Relaxed point defects in YOF (R-3m)

Each is one defect in a periodic cell, named by the atoms that it adds and removes. Nearby atoms may have rearranged, and its site needn't be the most stable one. Unless it was free, the lattice is the bulk crystal's, which may come from another functional.

One interstitial Na atom (F22NaO22Y22, charge -1), loosely relaxed in r2SCAN:
67
Lattice="7.5933 -6.576 0 -7.5933 -2.192 6.3016 -1.8983 -7.672 -6.3016" pbc="T T T"
F -0.003 -8.799 -5.628
Y 3.834 -13.12 -4.578
Y -1.976 -9.835 -4.498
Y 1.947 -9.84 -4.495
O 2.025 -14.19 -4.055
O -0.006 -10.933 -4.023
O 3.803 -10.945 -3.999
O -1.894 -7.665 -3.995
O 1.898 -7.666 -4.005
O 5.684 -9.883 -2.305
O -1.915 -9.846 -2.267
O 1.916 -9.847 -2.271
O -3.787 -6.568 -2.278
O -0.004 -6.585 -2.298
O 0.005 -13.03 -2.21
O -5.582 -9.919 -2.24
Y -5.77 -7.726 -1.788
Y -0.053 -4.412 -1.809
Y -3.78 -11.005 -1.719
Y 3.787 -10.979 -1.706
Y -0.003 -10.916 -1.72
Y -1.923 -7.666 -1.705
Y 1.895 -7.652 -1.73
Y 5.654 -7.708 -1.727
F -5.725 -12.089 -0.668
F -1.919 -12.054 -0.668
F 1.915 -12.048 -0.671
F -3.792 -8.768 -0.666
F 3.787 -8.767 -0.67
F 0.004 -8.743 -0.676
F -1.881 -5.474 -0.692
F 1.897 -5.454 -0.672
F 0.032 -2.23 -0.68
F -7.604 -8.782 -0.611
Na 1.896 -3.289 -0.002
F 1.903 -7.665 0.609
F -1.894 -14.253 0.666
F -3.819 -10.971 0.689
F -0.021 -10.972 0.669
F -5.705 -7.701 0.672
F -1.906 -7.676 0.663
F 5.72 -7.682 0.674
F -3.78 -4.389 0.665
F 0.024 -4.352 0.663
F 3.764 -4.348 0.675
Y -1.894 -12.042 1.703
Y -7.595 -8.793 1.727
Y -3.777 -8.779 1.702
Y -5.696 -5.528 1.718
Y -1.92 -5.439 1.715
Y 0.071 -8.718 1.785
Y 3.706 -8.712 1.796
Y 1.901 -5.676 1.876
O 1.889 -9.991 2.209
O -0.117 -6.524 2.236
O -1.914 -9.877 2.275
O -7.615 -6.598 2.268
O -3.785 -6.598 2.263
O -1.911 -3.278 2.302
O -3.806 -8.779 3.993
O -0.131 -8.83 4.05
O -5.693 -5.514 4.02
O -1.889 -5.495 3.997
Y -5.701 -3.096 4.423
Y -3.722 -6.609 4.495
Y 0.086 -6.636 4.503
F -1.927 -7.669 5.624

One interstitial Na atom (F22NaO22Y22, atomic moments summing to 0.6 μB), loosely relaxed in r2SCAN:
67
Lattice="7.5933 -6.576 0 -7.5933 -2.192 6.3016 -1.8983 -7.672 -6.3016" pbc="T T T"
F -0.017 -8.811 -5.633
Y 3.803 -13.136 -4.58
Y -1.984 -9.837 -4.504
Y 1.94 -9.843 -4.499
O -0.017 -10.958 -4.031
O 3.791 -10.959 -4.006
O -1.913 -7.67 -4.004
O 1.888 -7.671 -4.012
O -5.635 -9.901 -2.278
O -1.925 -9.862 -2.278
O 1.898 -9.857 -2.278
O 5.672 -9.881 -2.317
O -3.803 -6.577 -2.285
O -0.017 -6.593 -2.31
O -0.009 -13.092 -2.241
Y -5.733 -7.704 -1.761
Y -0.07 -4.422 -1.824
Y -3.806 -10.995 -1.726
Y 3.778 -10.978 -1.718
Y -0.014 -10.944 -1.731
Y -1.925 -7.674 -1.72
Y 1.884 -7.66 -1.734
Y 5.661 -7.704 -1.743
F -5.744 -12.088 -0.683
F -1.928 -12.066 -0.686
F 1.897 -12.059 -0.684
F -7.613 -8.792 -0.652
F -3.811 -8.776 -0.681
F -0.01 -8.758 -0.688
F 3.783 -8.77 -0.682
F -1.894 -5.478 -0.699
F 1.887 -5.454 -0.689
F 0.019 -2.227 -0.69
Na 1.883 -3.296 -0.011
F 1.89 -7.665 0.631
F -1.913 -14.263 0.661
F -3.829 -10.979 0.678
F -0.026 -10.973 0.663
F -5.714 -7.697 0.667
F -1.911 -7.679 0.66
F 5.699 -7.685 0.671
F -3.796 -4.391 0.666
F 0.02 -4.369 0.663
F 3.749 -4.365 0.67
Y -1.908 -12.054 1.696
Y -7.607 -8.796 1.713
Y -3.798 -8.782 1.698
Y 0.011 -8.752 1.741
Y 3.742 -8.744 1.749
Y -5.708 -5.512 1.71
Y -1.917 -5.461 1.706
Y 1.89 -5.634 1.844
O 1.88 -9.94 2.22
O -1.921 -9.879 2.264
O -7.621 -6.6 2.257
O -3.798 -6.595 2.257
O -0.088 -6.555 2.258
O 3.869 -6.552 2.268
O -1.924 -3.289 2.291
O -3.81 -8.786 3.983
O -0.101 -8.809 4.013
O -5.706 -5.499 4.009
O -1.901 -5.494 3.989
Y -5.715 -3.15 4.437
Y -3.74 -6.619 4.483
Y 0.027 -6.616 4.532
F -1.93 -7.674 5.609

One interstitial Na atom (F44NaO44Y44, charge +1), relaxed in r2SCAN:
133
Lattice="-1.8983 -1.096 12.6031 -11.3899 2.192 -6.3016 3.7966 -10.9599 -6.3016" pbc="T T T"
O -7.595 -8.772 -10.317
O -5.691 -7.685 -8.61
O -7.594 -4.386 -8.578
Y -5.625 -5.525 -8.121
Y -7.596 -8.771 -8.04
Y -3.789 -8.774 -8.036
F -1.9 -9.863 -6.983
F -3.807 -6.572 -6.988
F -7.593 -6.539 -6.985
F -9.453 -3.304 -6.979
Na -7.592 -4.385 -6.301
F -7.595 -8.757 -5.612
F -3.8 -8.765 -5.615
F -0.005 -8.769 -5.618
F -9.458 -5.461 -5.62
F -5.729 -5.465 -5.619
F -1.91 -5.48 -5.618
F -7.591 -2.234 -5.615
F -9.487 1.082 -5.618
Y -5.689 -9.875 -4.561
Y -1.895 -9.86 -4.564
Y 1.892 -9.883 -4.586
Y -3.797 -6.581 -4.56
Y -0.019 -6.571 -4.585
Y -7.589 -0.001 -4.561
Y -7.594 -6.66 -4.479
Y -9.561 -3.247 -4.48
Y -5.623 -3.249 -4.481
O -5.69 -7.682 -3.99
O -1.906 -7.668 -4.009
O 1.889 -7.678 -4.034
O -7.593 -4.387 -4.023
O -3.787 -4.39 -3.993
O -9.494 -1.087 -3.991
O -5.688 -1.089 -3.993
O -5.69 -9.872 -2.284
O -1.894 -9.863 -2.289
O 1.893 -9.875 -2.307
O -7.595 -6.589 -2.264
O -3.793 -6.581 -2.283
O -0.008 -6.574 -2.306
O -9.498 -3.283 -2.263
O -5.685 -3.287 -2.266
O -1.889 -3.296 -2.29
O -11.392 0.007 -2.287
O -7.59 0 -2.284
O -3.793 0.002 -2.288
Y 1.828 -7.716 -1.819
Y -9.51 -7.683 -1.712
Y -5.681 -7.685 -1.711
Y -1.902 -7.675 -1.732
Y -7.592 -4.386 -1.726
Y -3.777 -4.393 -1.714
Y 0.002 -4.383 -1.739
Y -9.493 -1.077 -1.713
Y -5.687 -1.081 -1.714
Y -1.901 -1.104 -1.735
F -7.595 -8.779 -0.683
F -3.789 -8.773 -0.681
F 0.011 -8.766 -0.685
F -9.493 -5.482 -0.678
F -5.689 -5.483 -0.687
F -1.886 -5.484 -0.68
F -7.59 -2.19 -0.687
F -3.79 -2.196 -0.681
F 0.005 -2.2 -0.684
F -9.495 1.106 -0.681
F 0.001 -10.955 0.687
F -9.494 -7.678 0.689
F -5.689 -7.681 0.685
F -1.891 -7.674 0.688
F -7.591 -4.385 0.68
F -3.789 -4.388 0.687
F 0.011 -4.392 0.689
F -9.489 -1.089 0.686
F -5.689 -1.093 0.686
F -1.895 -1.101 0.684
Y -7.59 -8.791 1.715
Y -3.794 -8.771 1.739
Y -0.004 -8.768 1.743
Y -9.492 -5.482 1.728
Y -5.681 -5.476 1.714
Y -1.903 -5.482 1.741
Y -11.403 -2.182 1.714
Y -7.574 -2.185 1.715
Y -3.793 -2.194 1.734
Y -0.007 -2.19 1.737
O -5.692 -9.875 2.289
O -1.894 -9.862 2.295
O 1.889 -9.872 2.31
O -7.586 -6.584 2.266
O -3.794 -6.577 2.288
O -0.007 -6.578 2.312
O -9.49 -3.279 2.266
O -5.69 -3.291 2.284
O -1.896 -3.291 2.293
O -11.394 0.004 2.287
O -7.587 0.001 2.29
O -3.798 -0.006 2.291
O -3.798 -8.769 4.011
O -0.003 -8.769 4.02
O -5.687 -5.481 3.993
O -1.9 -5.482 4.016
O -11.394 -2.185 3.992
O -7.583 -2.188 3.993
O -3.8 -2.198 4.009
Y -9.49 -3.208 4.481
Y -1.901 -9.866 4.57
Y -3.79 -6.578 4.563
Y -0.013 -6.583 4.59
Y -5.69 -3.291 4.561
Y -1.9 -3.288 4.565
Y -11.395 0.007 4.563
Y -7.583 0.004 4.568
Y -3.803 -0.013 4.566
F -0.005 -10.967 5.618
F -1.906 -7.673 5.617
F -7.627 -4.407 5.621
F -3.803 -4.386 5.616
F -0.005 -4.378 5.618
F -9.49 -1.111 5.615
F -5.695 -1.104 5.617
F -1.899 -1.092 5.617
F -0.005 -6.576 6.991
F -5.705 -3.295 6.989
F -1.906 -3.285 6.985
F -7.592 -0.007 6.988
Y -3.792 -4.385 8.036
Y -5.688 -1.087 8.04
Y -1.907 -1.103 8.038
O -1.901 -5.479 8.587
O -3.8 -2.197 8.593
O -1.904 -1.1 10.316
